Relaxed point defects in MgCuInTe3 (I-42d)

Each is one defect in a periodic cell, named by the atoms that it adds and removes. Nearby atoms may have rearranged, and its site needn't be the most stable one. Unless it was free, the lattice is the bulk crystal's, which may come from another functional.

One interstitial Te atom (Cu16In16Mg16Te49, charge -1, atomic moments summing to 0.6 μB), loosely relaxed in r2SCAN+rVV10:
97
Lattice="0 12.5431 0 12.5431 6.2716 0 3.1358 -3.1358 -18.9027" pbc="T T T"
Mg 6.074 6.281 -18.871
Mg 9.451 9.354 -18.875
Mg 15.645 15.643 -18.88
Mg 12.574 12.484 -18.647
Te 15.085 11.52 -17.928
Te 10.801 1.627 -17.254
Te 10.78 7.555 -17.276
Te 4.675 1.346 -17.21
Te 14.205 4.816 -17.237
Te 7.805 4.851 -17.238
Te 8.101 11.16 -17.245
Te 4.699 7.942 -17.109
In 13.389 8.599 -16.658
Te 12.856 11.198 -15.912
In 6.167 3.186 -15.699
In 12.515 3.197 -15.69
In 6.434 9.562 -15.683
Cu 3.168 -0.072 -15.637
Cu 9.316 6.207 -15.641
Cu 3.063 6.363 -15.632
Cu 9.364 12.743 -15.626
Te 4.41 4.755 -14.163
Te 7.954 1.695 -14.132
Te 10.741 4.715 -14.129
Te 14.37 7.756 -14.098
Te 8.054 7.851 -14.139
Te 4.583 10.976 -14.121
Te 10.572 11.115 -14.058
Te 14.281 14.238 -14.095
In 6.22 6.314 -12.657
In 6.255 0.073 -12.592
Cu 3.103 3.17 -12.631
Cu 9.366 3.188 -12.595
In 12.535 6.279 -12.64
Cu 9.365 9.395 -12.578
Cu 3.154 9.484 -12.603
In 12.429 12.627 -12.615
Te 4.579 1.729 -11.056
Te 14.192 4.626 -11.057
Te 7.89 4.673 -11.082
Te 4.582 7.961 -11.07
Te 10.904 7.965 -11.078
Te 7.911 10.912 -11.067
Te 14.145 10.924 -11.124
Te 10.829 14.303 -11.015
Mg 3.135 0.018 -9.431
Mg 6.276 3.164 -9.418
Mg 3.106 6.265 -9.45
Mg 9.42 6.298 -9.446
Mg 6.253 9.425 -9.423
Mg 12.559 9.433 -9.419
Mg 9.4 12.562 -9.417
Mg 12.55 15.705 -9.393
Te 1.467 1.468 -7.767
Te 4.775 4.805 -7.775
Te 11.052 4.812 -7.761
Te 1.456 7.733 -7.765
Te 7.747 7.758 -7.792
Te 4.779 11.081 -7.762
Te 11.056 11.078 -7.764
Te 7.708 14.008 -7.765
Cu 6.301 6.251 -6.274
In 3.152 3.106 -6.229
Cu 12.552 6.253 -6.227
In 3.106 9.411 -6.229
In 9.385 9.419 -6.222
Cu 6.247 12.541 -6.207
Cu 12.527 12.538 -6.218
In 9.408 15.648 -6.243
Te 4.753 7.656 -4.782
Te 4.709 1.359 -4.664
Te 1.558 4.866 -4.741
Te 7.821 4.863 -4.738
Te 10.964 7.624 -4.745
Te 1.537 11.157 -4.682
Te 7.811 11.183 -4.686
Te 10.974 13.905 -4.694
Cu 3.226 6.215 -3.343
Cu 9.4 6.248 -3.263
In 6.212 9.432 -3.151
In 12.538 9.363 -3.207
Cu 3.119 12.524 -3.179
Cu 9.393 12.553 -3.185
In 6.318 3.107 -3.121
In 12.499 15.677 -3.098
Te 1.773 7.661 -1.808
Te 4.591 4.785 -1.675
Te 7.883 7.68 -1.737
Te 10.837 10.988 -1.698
Te 1.641 1.447 -1.637
Te 4.545 11.063 -1.593
Te 8.003 14.015 -1.565
Te 10.774 17.37 -1.641
Mg 0.145 6.031 -0.128
Mg 3.2 3.067 -0.007
Mg 6.166 6.362 -0.011
Mg 9.325 9.301 -0.047

One interstitial In atom (Cu16In17Mg16Te48, charge +3), relaxed in r2SCAN+rVV10:
97
Lattice="0 12.5431 0 12.5431 6.2716 0 3.1358 -3.1358 -18.9027" pbc="T T T"
Te 10.726 7.606 -17.383
Te 4.615 1.433 -17.267
Te 10.854 1.463 -17.259
Te 7.938 4.79 -17.27
Te 14.19 11.013 -17.326
Te 14.206 4.817 -17.243
Te 4.565 7.731 -17.223
Te 7.971 11.068 -17.212
In 12.413 9.196 -15.965
In 6.379 3.014 -15.811
In 12.495 3.162 -15.784
Cu 3.178 -0.03 -15.724
Cu 9.374 6.221 -15.679
Cu 3.148 6.256 -15.667
In 6.276 9.404 -15.72
Cu 9.467 12.517 -15.672
Te 14.26 7.779 -14.256
Te 8.086 1.528 -14.155
Te 4.728 4.695 -14.179
Te 10.774 4.697 -14.175
Te 8.084 7.867 -14.199
Te 4.51 10.968 -14.183
Te 10.916 11.002 -14.174
In 14.175 10.991 -14.175
Te 14.254 14.157 -14.1
Cu 3.121 3.159 -12.695
Cu 9.356 3.187 -12.67
Cu 9.478 9.447 -12.707
In 6.262 0.001 -12.647
In 12.49 6.249 -12.579
Cu 3.171 9.428 -12.642
In 6.357 6.397 -12.545
In 12.387 12.772 -12.368
Te 7.972 10.888 -11.156
Te 4.555 1.682 -11.142
Te 7.925 4.628 -11.085
Te 14.199 4.586 -11.122
Te 4.614 7.991 -11.08
Te 10.858 7.96 -11.103
Te 14.186 10.958 -11.023
Te 10.716 14.368 -10.941
Mg 6.242 3.138 -9.452
Mg 3.124 -0.014 -9.441
Mg 3.226 6.326 -9.358
Mg 9.409 6.28 -9.408
Mg 6.326 9.442 -9.432
Mg 12.516 9.357 -9.391
Mg 9.351 12.505 -9.368
Mg 12.571 15.729 -9.359
Te 1.478 1.455 -7.78
Te 4.83 4.786 -7.754
Te 11.07 4.83 -7.751
Te 1.467 7.731 -7.77
Te 7.743 7.754 -7.774
Te 4.812 11.08 -7.801
Te 11.09 11.076 -7.774
Te 7.687 14.016 -7.78
In 3.147 9.414 -6.257
In 9.392 15.669 -6.266
In 3.134 3.127 -6.24
Cu 6.293 6.277 -6.226
Cu 12.551 6.281 -6.218
In 9.417 9.405 -6.235
Cu 6.25 12.536 -6.225
Cu 12.547 12.536 -6.215
Te 4.692 1.355 -4.715
Te 1.573 4.897 -4.719
Te 7.848 4.896 -4.727
Te 4.71 7.638 -4.738
Te 10.99 7.642 -4.714
Te 1.568 11.17 -4.732
Te 7.832 11.181 -4.727
Te 10.964 13.906 -4.734
In 6.269 3.135 -3.212
Cu 3.156 6.265 -3.238
Cu 9.423 6.259 -3.234
In 6.261 9.412 -3.205
In 12.556 9.403 -3.184
Cu 3.119 12.537 -3.223
Cu 9.4 12.544 -3.23
In 12.538 15.673 -3.219
Te 1.682 1.457 -1.653
Te 4.597 4.79 -1.675
Te 1.691 7.743 -1.701
Te 7.941 7.721 -1.707
Te 4.556 11.052 -1.67
Te 10.868 11.082 -1.674
Te 7.944 14.008 -1.674
Te 10.882 17.345 -1.673
Mg 0.078 6.221 -0.086
Mg 6.27 6.273 -0.059
Mg 9.424 9.363 -0.081
Mg 6.21 12.573 -0.084
Mg 9.367 15.724 -0.06
Mg 3.176 3.105 -0.018
Mg 12.532 6.279 -0.023
Mg 3.105 9.389 -0.006

One interstitial In atom (Cu16In17Mg16Te48, charge +1), relaxed in r2SCAN+rVV10:
97
Lattice="0 12.5431 0 12.5431 6.2716 0 3.1358 -3.1358 -18.9027" pbc="T T T"
Te 10.911 1.611 -17.255
Te 4.594 7.725 -17.251
Te 7.782 11.079 -17.255
In 10.9 11.055 -17.265
Te 4.59 1.476 -17.227
Te 7.93 4.804 -17.239
Te 14.229 4.822 -17.245
Te 10.87 7.674 -17.223
Te 14.265 11.031 -17.204
Cu 3.176 -0.039 -15.685
In 6.258 3.146 -15.713
Cu 9.4 6.234 -15.673
Cu 3.162 6.262 -15.676
In 6.229 9.344 -15.654
Cu 9.347 12.595 -15.666
In 12.599 3.207 -15.645
In 12.682 9.22 -15.579
Te 4.515 4.703 -14.155
Te 8.042 7.811 -14.167
Te 14.329 14.105 -14.174
Te 8.015 1.598 -14.143
Te 10.786 4.717 -14.139
Te 14.418 7.723 -14.05
Te 10.811 10.947 -14.114
Te 4.516 10.956 -14.146
Cu 3.18 3.142 -12.618
Cu 9.416 3.148 -12.646
In 6.274 6.259 -12.602
Cu 3.138 9.396 -12.648
Cu 9.373 9.386 -12.647
In 6.276 12.534 -12.611
In 12.573 12.584 -12.593
In 12.543 6.23 -12.543
Te 4.632 1.666 -11.076
Te 7.95 4.598 -11.094
Te 14.227 4.56 -11.065
Te 4.608 7.938 -11.101
Te 10.873 7.955 -11.102
Te 7.949 10.871 -11.098
Te 14.219 10.87 -11.107
Te 10.868 14.221 -11.099
Mg 3.145 -0.004 -9.435
Mg 6.294 3.136 -9.424
Mg 3.143 6.269 -9.444
Mg 9.41 6.277 -9.443
Mg 6.275 9.403 -9.449
Mg 12.545 9.415 -9.443
Mg 9.412 12.541 -9.437
Mg 12.54 15.658 -9.419
Te 1.46 1.465 -7.804
Te 4.803 4.794 -7.795
Te 11.075 4.801 -7.798
Te 1.469 7.721 -7.786
Te 7.736 7.739 -7.8
Te 4.818 11.071 -7.796
Te 11.082 11.076 -7.793
Te 7.749 14.007 -7.781
In 3.117 3.138 -6.274
Cu 6.263 6.274 -6.261
Cu 12.53 6.276 -6.258
In 3.143 9.404 -6.283
In 9.399 9.415 -6.278
In 9.412 15.684 -6.262
Cu 6.267 12.543 -6.247
Cu 12.538 12.539 -6.238
Te 4.687 1.368 -4.754
Te 7.839 4.922 -4.752
Te 10.969 7.652 -4.751
Te 1.564 11.173 -4.768
Te 1.559 4.901 -4.731
Te 4.695 7.629 -4.747
Te 7.835 11.179 -4.738
Te 10.978 13.917 -4.733
In 6.254 3.152 -3.266
Cu 3.109 12.557 -3.258
Cu 3.129 6.272 -3.234
Cu 9.395 6.293 -3.249
In 6.276 9.39 -3.239
In 12.527 9.411 -3.211
Cu 9.409 12.541 -3.243
In 12.572 15.672 -3.226
Te 1.669 1.478 -1.686
Te 4.606 4.805 -1.69
Te 1.665 7.729 -1.671
Te 7.943 7.749 -1.682
Te 4.535 11.018 -1.732
Te 10.86 11.075 -1.671
Te 7.922 14.034 -1.739
Te 10.933 17.404 -1.722
Mg 3.073 3.2 -0.063
Mg 6.231 6.32 -0.058
Mg 6.179 12.456 -0.11
Mg 9.525 15.746 -0.101
Mg 0.028 0.022 -0.001
Mg 0.007 6.249 -0.027
Mg 3.117 9.382 0
Mg 9.416 9.393 -0.02

One interstitial In atom (Cu16In17Mg16Te48, charge +2, atomic moments summing to 0.7 μB), relaxed in r2SCAN+rVV10:
97
Lattice="0 12.5431 0 12.5431 6.2716 0 3.1358 -3.1358 -18.9027" pbc="T T T"
Te 10.743 7.613 -17.373
Te 4.614 1.433 -17.263
Te 10.863 1.464 -17.258
Te 7.939 4.791 -17.276
Te 14.205 4.812 -17.253
Te 14.202 11.024 -17.347
Te 4.583 7.744 -17.235
Te 7.963 11.067 -17.223
In 12.408 9.237 -15.926
In 6.375 3.025 -15.804
In 12.498 3.169 -15.769
Cu 3.174 -0.04 -15.725
Cu 9.37 6.226 -15.685
Cu 3.161 6.271 -15.681
In 6.278 9.407 -15.716
Cu 9.438 12.534 -15.685
Te 8.078 1.542 -14.156
Te 4.729 4.691 -14.185
Te 10.764 4.704 -14.173
Te 14.269 7.763 -14.243
Te 8.073 7.859 -14.198
Te 4.516 10.973 -14.18
Te 10.837 10.999 -14.182
In 14.202 10.985 -14.172
Te 14.262 14.182 -14.119
Cu 3.148 3.135 -12.68
Cu 9.362 3.183 -12.662
Cu 9.449 9.435 -12.695
In 6.274 -0.004 -12.639
In 12.502 6.244 -12.585
In 6.348 6.381 -12.553
Cu 3.169 9.441 -12.642
In 12.397 12.729 -12.413
Te 4.58 1.665 -11.124
Te 7.929 4.625 -11.079
Te 14.205 4.592 -11.106
Te 4.609 7.987 -11.084
Te 10.865 7.96 -11.109
Te 7.965 10.881 -11.133
Te 14.199 10.934 -11.001
Te 10.739 14.348 -10.962
Mg 3.128 -0.011 -9.432
Mg 6.249 3.138 -9.444
Mg 3.213 6.325 -9.358
Mg 9.412 6.286 -9.413
Mg 6.313 9.437 -9.427
Mg 12.516 9.364 -9.388
Mg 9.357 12.515 -9.372
Mg 12.567 15.724 -9.365
Te 1.479 1.458 -7.778
Te 4.825 4.786 -7.756
Te 11.066 4.826 -7.757
Te 1.47 7.741 -7.765
Te 7.744 7.754 -7.777
Te 4.807 11.077 -7.794
Te 11.079 11.072 -7.772
Te 7.695 14.02 -7.775
In 9.394 15.671 -6.257
In 3.135 3.128 -6.235
Cu 6.291 6.275 -6.231
Cu 12.55 6.279 -6.226
In 3.147 9.416 -6.244
In 9.409 9.407 -6.226
Cu 6.251 12.537 -6.228
Cu 12.545 12.536 -6.225
Te 4.695 1.357 -4.717
Te 1.567 4.898 -4.723
Te 7.845 4.9 -4.727
Te 4.711 7.636 -4.738
Te 10.989 7.64 -4.722
Te 1.565 11.175 -4.731
Te 7.826 11.179 -4.725
Te 10.968 13.905 -4.736
In 6.266 3.136 -3.211
Cu 3.153 6.263 -3.241
Cu 9.423 6.261 -3.238
In 6.261 9.408 -3.203
In 12.552 9.402 -3.19
Cu 3.117 12.543 -3.224
Cu 9.398 12.546 -3.234
In 12.539 15.674 -3.218
Te 1.675 1.462 -1.654
Te 4.595 4.793 -1.674
Te 1.69 7.742 -1.7
Te 7.941 7.718 -1.703
Te 4.56 11.055 -1.679
Te 10.868 11.08 -1.68
Te 7.94 14.01 -1.675
Te 10.882 17.348 -1.678
Mg 0.071 6.22 -0.085
Mg 6.274 6.267 -0.053
Mg 9.424 9.366 -0.081
Mg 6.216 12.564 -0.079
Mg 9.375 15.718 -0.062
Mg 3.169 3.107 -0.019
Mg 12.532 6.276 -0.024
Mg 3.109 9.395 -0.012

Te in place of one Cu atom (Cu15In16Mg16Te49, charge +3), relaxed in r2SCAN+rVV10:
96
Lattice="0 12.5431 0 12.5431 6.2716 0 3.1358 -3.1358 -18.9027" pbc="T T T"
Te 4.622 1.472 -17.277
Te 10.851 1.458 -17.284
Te 7.948 4.822 -17.255
Te 14.224 4.814 -17.284
Te 4.598 7.734 -17.287
Te 10.872 7.721 -17.257
Te 7.967 11.088 -17.279
Te 14.206 11.071 -17.281
In 12.454 3.228 -15.853
Cu 3.066 0.086 -15.778
In 6.294 3.136 -15.772
Cu 3.231 6.176 -15.787
In 6.358 9.329 -15.841
In 12.527 9.409 -15.774
Cu 9.413 6.271 -15.705
Cu 9.411 12.549 -15.725
Te 4.682 11.212 -14.39
Te 14.136 13.866 -14.405
Te 8.058 1.582 -14.222
Te 4.52 4.662 -14.189
Te 10.76 4.695 -14.179
Te 8.06 7.847 -14.183
Te 14.3 7.875 -14.195
Te 10.75 10.959 -14.222
Cu 3.13 3.138 -12.676
Cu 9.405 3.117 -12.682
In 6.383 6.147 -12.729
In 12.428 6.41 -12.728
Cu 9.393 9.434 -12.678
Te 3.072 9.379 -12.613
In 6.365 0.125 -12.547
In 12.44 12.417 -12.543
Te 4.606 1.723 -11.108
Te 7.986 4.565 -11.097
Te 10.824 7.994 -11.094
Te 14.215 10.835 -11.104
Te 7.947 10.888 -11.116
Te 10.871 14.218 -11.123
Te 4.827 7.671 -10.855
Te 13.994 4.896 -10.847
Mg 6.29 3.152 -9.412
Mg 9.411 6.272 -9.431
Mg 12.536 9.394 -9.412
Mg 9.415 12.549 -9.412
Mg 3.274 0.13 -9.295
Mg 3.027 6.147 -9.297
Mg 6.372 9.49 -9.338
Mg 12.454 15.608 -9.338
Te 11.06 4.82 -7.758
Te 7.746 7.714 -7.765
Te 11.07 11.064 -7.782
Te 7.743 14.014 -7.784
Te 1.45 1.475 -7.748
Te 4.822 4.779 -7.739
Te 1.451 7.746 -7.743
Te 4.823 11.06 -7.733
In 3.133 3.128 -6.196
Cu 6.279 6.264 -6.207
Cu 12.538 6.264 -6.208
In 3.135 9.4 -6.2
In 9.407 9.403 -6.23
Cu 12.515 12.528 -6.221
Cu 6.299 12.555 -6.216
In 9.394 15.677 -6.228
Te 4.717 1.355 -4.715
Te 1.55 4.909 -4.721
Te 7.836 4.905 -4.708
Te 4.712 7.628 -4.714
Te 10.974 7.632 -4.719
Te 1.563 11.176 -4.713
Te 7.846 11.174 -4.716
Te 10.966 13.908 -4.722
In 6.266 3.137 -3.188
Cu 3.125 6.269 -3.228
Cu 9.402 6.279 -3.219
In 6.274 9.41 -3.193
In 12.536 9.407 -3.196
Cu 3.139 12.54 -3.223
Cu 9.408 12.545 -3.218
In 12.535 15.674 -3.197
Te 1.673 1.464 -1.683
Te 4.586 4.804 -1.676
Te 1.67 7.736 -1.678
Te 7.942 7.738 -1.669
Te 4.599 11.076 -1.673
Te 10.87 11.079 -1.674
Te 7.944 14.012 -1.675
Te 10.866 17.349 -1.68
Mg 12.543 6.27 -0.066
Mg 12.548 12.536 -0.053
Mg 9.405 15.687 -0.051
Mg 3.14 3.12 -0.049
Mg 6.248 6.284 -0.049
Mg 3.148 9.392 -0.049
Mg 9.399 9.42 -0.048
Mg 6.288 12.528 -0.045

Te in place of one Cu atom (Cu15In16Mg16Te49, charge +1), loosely relaxed in r2SCAN+rVV10:
96
Lattice="0 12.5431 0 12.5431 6.2716 0 3.1358 -3.1358 -18.9027" pbc="T T T"
Te 4.602 1.439 -17.28
Te 10.833 1.437 -17.31
Te 7.915 4.805 -17.287
Te 14.178 4.761 -17.268
Te 4.551 7.709 -17.254
Te 10.86 7.713 -17.28
Te 7.928 11.054 -17.266
Te 14.204 11.058 -17.294
Cu 3.014 0.058 -15.789
In 12.525 3.04 -15.766
In 6.267 3.125 -15.767
In 6.289 9.321 -15.802
In 12.508 9.418 -15.794
Cu 3.038 6.272 -15.712
Cu 9.381 6.261 -15.741
Cu 9.399 12.526 -15.734
Te 10.765 4.672 -14.261
Te 4.683 11.231 -14.347
Te 8.106 1.627 -14.242
Te 4.47 4.685 -14.25
Te 8.032 7.825 -14.198
Te 14.281 7.88 -14.212
Te 10.736 10.938 -14.229
Te 14.251 14.085 -14.19
In 6.382 6.074 -12.771
In 12.397 6.379 -12.798
Cu 3.137 3.148 -12.699
Cu 9.489 3.117 -12.686
Cu 9.38 9.404 -12.69
In 12.521 12.49 -12.724
In 6.4 0.155 -12.598
Te 3.745 9.922 -11.913
Te 14.17 10.834 -11.153
Te 4.607 1.718 -11.129
Te 8.01 4.521 -11.117
Te 10.816 7.961 -11.115
Te 7.939 10.88 -11.138
Te 10.885 14.144 -11.144
Te 13.89 4.948 -10.838
Te 4.98 7.515 -10.766
Mg 3.221 0.105 -9.354
Mg 6.275 3.151 -9.433
Mg 3.012 6.117 -9.357
Mg 9.377 6.273 -9.438
Mg 12.533 9.382 -9.449
Mg 6.337 9.493 -9.371
Mg 9.412 12.525 -9.443
Mg 12.429 15.587 -9.392
Te 11.041 4.8 -7.775
Te 1.463 7.747 -7.781
Te 11.076 11.058 -7.794
Te 7.738 14.004 -7.804
Te 1.474 1.511 -7.74
Te 4.8 4.771 -7.74
Te 7.777 7.773 -7.745
Te 4.802 11.08 -7.737
In 3.134 3.139 -6.18
Cu 6.277 6.288 -6.245
Cu 12.537 6.266 -6.247
In 3.13 9.401 -6.222
In 9.439 9.408 -6.212
Cu 12.523 12.539 -6.248
Cu 6.294 12.554 -6.221
In 9.379 15.673 -6.241
Te 4.714 1.354 -4.708
Te 1.545 4.923 -4.714
Te 7.82 4.905 -4.728
Te 4.704 7.633 -4.723
Te 10.992 7.625 -4.713
Te 1.547 11.167 -4.73
Te 7.845 11.175 -4.716
Te 10.963 13.906 -4.733
In 6.265 3.138 -3.189
Cu 3.124 6.282 -3.221
Cu 9.397 6.268 -3.231
In 6.266 9.411 -3.196
In 12.544 9.404 -3.191
Cu 3.128 12.526 -3.232
Cu 9.408 12.544 -3.215
In 12.524 15.672 -3.197
Te 1.668 1.45 -1.68
Te 4.578 4.799 -1.678
Te 1.658 7.741 -1.672
Te 7.932 7.732 -1.683
Te 4.587 11.069 -1.671
Te 10.861 11.059 -1.672
Te 7.935 14.008 -1.676
Te 10.86 17.345 -1.679
Mg 3.136 3.106 -0.041
Mg 6.25 6.273 -0.046
Mg 12.537 6.266 -0.037
Mg 3.11 9.413 -0.027
Mg 9.4 9.386 -0.029
Mg 6.272 12.53 -0.037
Mg 12.538 12.522 -0.041
Mg 9.402 15.671 -0.038

Te in place of one Mg atom (Cu16In16Mg15Te49, charge +2), relaxed in r2SCAN+rVV10:
96
Lattice="0 12.5431 0 12.5431 6.2716 0 3.1358 -3.1358 -18.9027" pbc="T T T"
Mg 6.3 0.012 -18.857
Mg 12.518 12.526 -18.86
Te 10.858 1.481 -17.25
Te 4.611 1.473 -17.239
Te 7.926 4.821 -17.234
Te 10.893 7.721 -17.233
Te 7.965 11.062 -17.247
Te 14.21 11.07 -17.242
Te 14.117 4.921 -17.046
Te 4.7 7.622 -17.044
In 6.291 3.131 -15.697
Cu 9.409 6.271 -15.691
In 12.526 9.416 -15.698
Cu 9.412 12.547 -15.691
Cu 3.18 0.046 -15.63
In 12.471 3.066 -15.611
Cu 3.092 6.226 -15.63
In 6.348 9.48 -15.61
Te 8.047 1.563 -14.175
Te 4.525 4.698 -14.166
Te 10.758 4.724 -14.158
Te 8.06 7.817 -14.156
Te 14.292 7.845 -14.165
Te 10.772 10.985 -14.175
Te 4.517 10.991 -14.136
Te 14.301 14.098 -14.135
Cu 3.131 3.142 -12.667
Cu 9.404 3.139 -12.664
Cu 3.135 9.412 -12.654
Cu 9.405 9.418 -12.666
In 6.291 0.025 -12.598
In 6.276 6.275 -12.604
In 12.534 6.271 -12.604
In 12.522 12.525 -12.595
Te 4.6 1.693 -11.111
Te 7.942 4.594 -11.107
Te 14.214 4.603 -11.106
Te 4.595 7.943 -11.107
Te 10.865 7.954 -11.112
Te 7.946 10.872 -11.103
Te 14.209 10.857 -11.105
Te 10.863 14.222 -11.106
Mg 3.144 0.004 -9.458
Mg 3.142 6.258 -9.453
Mg 9.409 6.271 -9.456
Mg 6.273 9.404 -9.456
Mg 12.545 15.676 -9.455
Mg 6.275 3.139 -9.445
Mg 12.539 9.398 -9.449
Mg 9.405 12.547 -9.447
Te 1.467 1.461 -7.798
Te 4.818 4.807 -7.785
Te 11.078 4.8 -7.799
Te 1.466 7.73 -7.807
Te 7.73 7.728 -7.8
Te 4.814 11.078 -7.801
Te 11.078 11.075 -7.799
Te 7.728 14.008 -7.788
In 3.131 3.14 -6.293
Cu 12.544 6.263 -6.264
In 3.16 9.384 -6.306
In 9.384 9.419 -6.301
Cu 12.542 12.54 -6.261
In 9.41 15.673 -6.291
Cu 6.27 6.28 -6.24
Cu 6.279 12.526 -6.248
Te 4.718 1.383 -4.752
Te 1.585 4.926 -4.751
Te 10.972 7.648 -4.772
Te 1.581 11.16 -4.776
Te 10.96 13.89 -4.751
Te 7.831 4.886 -4.739
Te 4.703 7.639 -4.726
Te 7.841 11.173 -4.727
Cu 9.353 6.332 -3.286
In 12.48 9.475 -3.29
Cu 3.194 12.491 -3.29
In 12.612 15.609 -3.295
In 6.269 3.133 -3.181
Cu 3.137 6.281 -3.221
In 6.27 9.409 -3.213
Cu 9.402 12.539 -3.223
Te 1.801 1.552 -1.859
Te 10.747 17.262 -1.858
Te 4.579 4.793 -1.669
Te 1.669 7.738 -1.656
Te 7.922 7.732 -1.659
Te 4.618 11.084 -1.658
Te 10.873 11.077 -1.66
Te 7.96 14.019 -1.667
Mg 0.001 6.267 0.001
Mg 6.234 6.28 -0.003
Mg 3.16 9.397 -0.037
Mg 9.385 9.416 -0.039
Mg 6.31 12.53 -0.002
Te 12.544 18.805 -0.024

Te in place of one Mg atom (Cu16In16Mg15Te49, charge +1, atomic moments summing to 0.6 μB), loosely relaxed in r2SCAN+rVV10:
96
Lattice="0 12.5431 0 12.5431 6.2716 0 3.1358 -3.1358 -18.9027" pbc="T T T"
Mg 3.136 3.14 -18.891
Mg 12.579 6.224 -18.874
Mg 6.276 6.292 -18.88
Mg 9.429 9.392 -18.899
Mg 6.29 0.036 -18.836
Mg 12.511 12.533 -18.841
Te 4.591 1.476 -17.218
Te 10.871 1.489 -17.219
Te 7.948 4.798 -17.245
Te 14.26 4.777 -17.207
Te 10.893 7.716 -17.24
Te 7.953 11.068 -17.235
Te 14.212 11.078 -17.223
Te 4.734 7.589 -16.943
Cu 3.116 -0.016 -15.679
In 6.284 3.143 -15.706
In 12.543 3.157 -15.692
Cu 9.405 6.273 -15.694
In 12.523 9.408 -15.702
Cu 9.404 12.551 -15.684
Cu 3.062 6.208 -15.564
In 6.333 9.484 -15.587
Te 8.036 1.572 -14.172
Te 10.764 4.718 -14.172
Te 14.286 7.823 -14.179
Te 10.77 10.982 -14.174
Te 4.518 4.668 -14.134
Te 8.071 7.826 -14.143
Te 4.505 11.009 -14.125
Te 14.278 14.125 -14.135
Cu 3.119 3.099 -12.66
Cu 9.403 3.146 -12.67
In 6.283 0.033 -12.596
In 6.275 6.274 -12.615
In 12.524 6.266 -12.617
Cu 3.126 9.421 -12.648
Cu 9.425 9.414 -12.649
In 12.519 12.543 -12.615
Te 4.6 1.686 -11.081
Te 7.945 4.6 -11.102
Te 14.208 4.613 -11.095
Te 4.595 7.945 -11.114
Te 10.875 7.945 -11.093
Te 7.944 10.872 -11.105
Te 14.199 10.855 -11.124
Te 10.865 14.232 -11.107
Mg 3.121 6.266 -9.473
Mg 6.266 9.406 -9.461
Mg 9.418 12.545 -9.461
Mg 3.136 0.007 -9.436
Mg 6.273 3.153 -9.436
Mg 9.405 6.272 -9.442
Mg 12.554 9.393 -9.444
Mg 12.533 15.692 -9.449
Te 1.469 1.468 -7.771
Te 4.789 4.82 -7.796
Te 11.074 4.811 -7.777
Te 1.461 7.743 -7.811
Te 7.722 7.74 -7.797
Te 4.807 11.069 -7.794
Te 11.072 11.062 -7.809
Te 7.749 14.013 -7.811
In 3.132 3.152 -6.265
Cu 6.236 6.295 -6.253
In 3.134 9.399 -6.278
In 9.379 9.422 -6.288
Cu 6.309 12.521 -6.28
Cu 12.54 12.535 -6.285
In 9.405 15.673 -6.272
Cu 12.546 6.267 -6.232
Te 4.763 1.389 -4.79
Te 7.8 4.897 -4.761
Te 10.966 7.664 -4.755
Te 10.955 13.868 -4.766
Te 1.568 4.942 -4.744
Te 4.69 7.648 -4.714
Te 1.572 11.17 -4.728
Te 7.833 11.175 -4.719
Cu 9.294 6.375 -3.308
In 12.452 9.512 -3.258
Cu 3.219 12.546 -3.313
In 12.545 15.618 -3.269
In 6.26 3.145 -3.178
Cu 3.113 6.3 -3.199
In 6.249 9.425 -3.188
Cu 9.392 12.55 -3.212
Te 1.845 1.664 -1.903
Te 10.656 17.252 -1.885
Te 4.577 4.809 -1.661
Te 4.586 11.102 -1.652
Te 7.943 14.027 -1.655
Te 1.656 7.771 -1.636
Te 7.914 7.761 -1.645
Te 10.839 11.097 -1.627
Te 0.402 12.106 -0.408
Mg 6.261 6.257 0
